Relaxed crystal structures

Na4MnFeO6 (C2), relaxed in r2SCAN+U:
{"group": "C2", "cell": {"a": 5.296, "b": 8.991, "c": 5.635, "beta": 109.5}, "sites": [["Fe", "2a", 0, 0.167, 0], ["Mn", "2a", 0, 0.8305, 0], ["Na", "2a", 0, 0.5034, 0], ["Na", "2b", 0, 0.0068, 0.5], ["Na", "2b", 0, 0.6634, 0.5], ["Na", "2b", 0, 0.3477, 0.5], ["O", "4c", 0.1894, 0.0041, 0.2009], ["O", "4c", 0.2543, 0.3135, 0.1926], ["O", "4c", 0.2407, 0.6943, 0.211]]}

BaSrFeO4 (Aea2), relaxed in r2SCAN+U:
{"group": "Aea2", "cell": {"a": 5.597, "b": 5.597, "c": 12.724}, "sites": [["Fe", "4a", 0, 0, 0.996], ["Ba", "4a", 0, 0, 0.3492], ["Sr", "4a", 0, 0, 0.6329], ["O", "4a", 0, 0, 0.146], ["O", "4a", 0, 0, 0.8431], ["O", "8b", 0.2364, 0.2365, -0.0004]]}
